Relaxed surfaces of MoWS3Se (P3m1)

Miller indices refer to the conventional cell with roughly a = 3.2 Å, c = 25.3 Å. A slab's termination, or an adsorbate's site, needn't be the most stable one. Unless it was free, the lattice is the bulk crystal's, which may come from another functional.

A (0001) slab (2 Mo, 6 S, 2 Se and 2 W atoms), relaxed in r2SCAN+rVV10 with the first 6 atoms held:
12
Lattice="3.2032 0 0 -1.6016 2.774 0 0 0 36.895" pbc="T T F"
S 1.602 0.925 13.571
W 0 1.849 15.123
S 1.602 0.925 16.675
Se 0 1.849 19.859
W 1.602 0.925 21.561
Se 0 1.849 23.262
S 0 1.849 7.37
Mo 1.602 0.925 8.916
S 0 1.849 10.462
S 1.602 0.925 26.432
Mo 0 1.849 27.979
S 1.602 0.925 29.525

A (11-20) slab (16 Mo, 48 S, 16 Se and 16 W atoms), relaxed in r2SCAN+rVV10:
96
Lattice="5.5481 0 0 0 25.2554 0 0 0 25.9511" pbc="T T F"
Se 1.83 17.168 7.017
Se 1.828 20.519 7.016
S 3.698 10.798 7.339
S 3.696 13.96 7.323
S 3.698 23.705 7.346
S 3.698 1.547 7.363
S 1.862 4.62 7.36
S 1.863 7.721 7.36
Mo 3.513 6.169 7.636
W 3.487 18.844 7.605
Mo 2.045 25.251 7.629
W 2.108 12.38 7.713
W 0.787 18.843 8.708
Mo 0.843 6.171 8.93
W 4.735 12.387 8.911
Se 4.645 17.028 8.852
Se 4.645 20.659 8.854
Mo 4.716 25.246 8.927
S 0.935 1.571 9.032
S 4.625 4.588 9.032
S 4.625 7.752 9.03
S 0.921 10.775 9.046
S 0.923 13.998 9.031
S 0.936 23.665 9.019
Se 1.811 17.234 10.442
Se 1.811 20.449 10.444
W 3.752 18.842 10.46
S 3.735 1.5 10.567
S 1.824 4.656 10.565
Mo 3.712 6.171 10.601
S 1.824 7.687 10.564
S 3.745 10.879 10.565
W 1.843 12.393 10.597
S 3.745 13.907 10.555
S 3.735 23.725 10.558
Mo 1.847 25.24 10.598
S 0.951 1.535 12.196
S 4.607 4.618 12.196
Mo 0.898 6.172 12.187
S 4.607 7.727 12.195
S 0.964 10.834 12.2
W 4.677 12.398 12.189
S 0.966 13.962 12.195
Se 4.584 17.148 12.152
W 0.883 18.84 12.168
Se 4.585 20.532 12.154
S 0.953 23.681 12.191
Mo 4.66 25.236 12.186
S 3.725 1.535 13.755
S 1.833 4.618 13.755
Mo 3.672 6.172 13.764
S 1.833 7.727 13.756
S 3.738 10.834 13.751
W 1.903 12.398 13.762
S 3.74 13.962 13.756
Se 1.81 17.148 13.799
W 3.657 18.84 13.783
Se 1.811 20.532 13.798
S 3.727 23.681 13.76
Mo 1.886 25.236 13.765
S 0.961 1.5 15.384
S 4.598 4.656 15.386
Mo 0.938 6.171 15.351
S 4.598 7.687 15.387
S 0.971 10.879 15.387
W 4.618 12.393 15.354
S 0.971 13.907 15.396
S 0.961 23.725 15.393
Mo 4.621 25.24 15.353
Se 4.585 17.234 15.509
W 0.978 18.842 15.491
Se 4.585 20.449 15.507
S 3.709 1.571 16.919
S 1.851 4.588 16.919
S 1.851 7.752 16.921
S 3.695 10.775 16.905
S 3.697 13.998 16.92
S 3.71 23.665 16.932
Mo 3.617 6.171 17.021
W 1.961 12.387 17.04
Mo 1.942 25.246 17.024
Se 1.871 17.028 17.099
Se 1.871 20.659 17.097
W 3.561 18.843 17.243
W 4.882 12.38 18.238
Mo 0.739 6.169 18.315
W 0.713 18.844 18.346
Mo 4.819 25.251 18.323
S 0.924 1.547 18.588
S 4.636 4.62 18.591
S 4.637 7.721 18.591
S 0.924 10.798 18.612
S 0.922 13.96 18.628
S 0.924 23.705 18.605
Se 4.604 17.168 18.934
Se 4.602 20.519 18.935
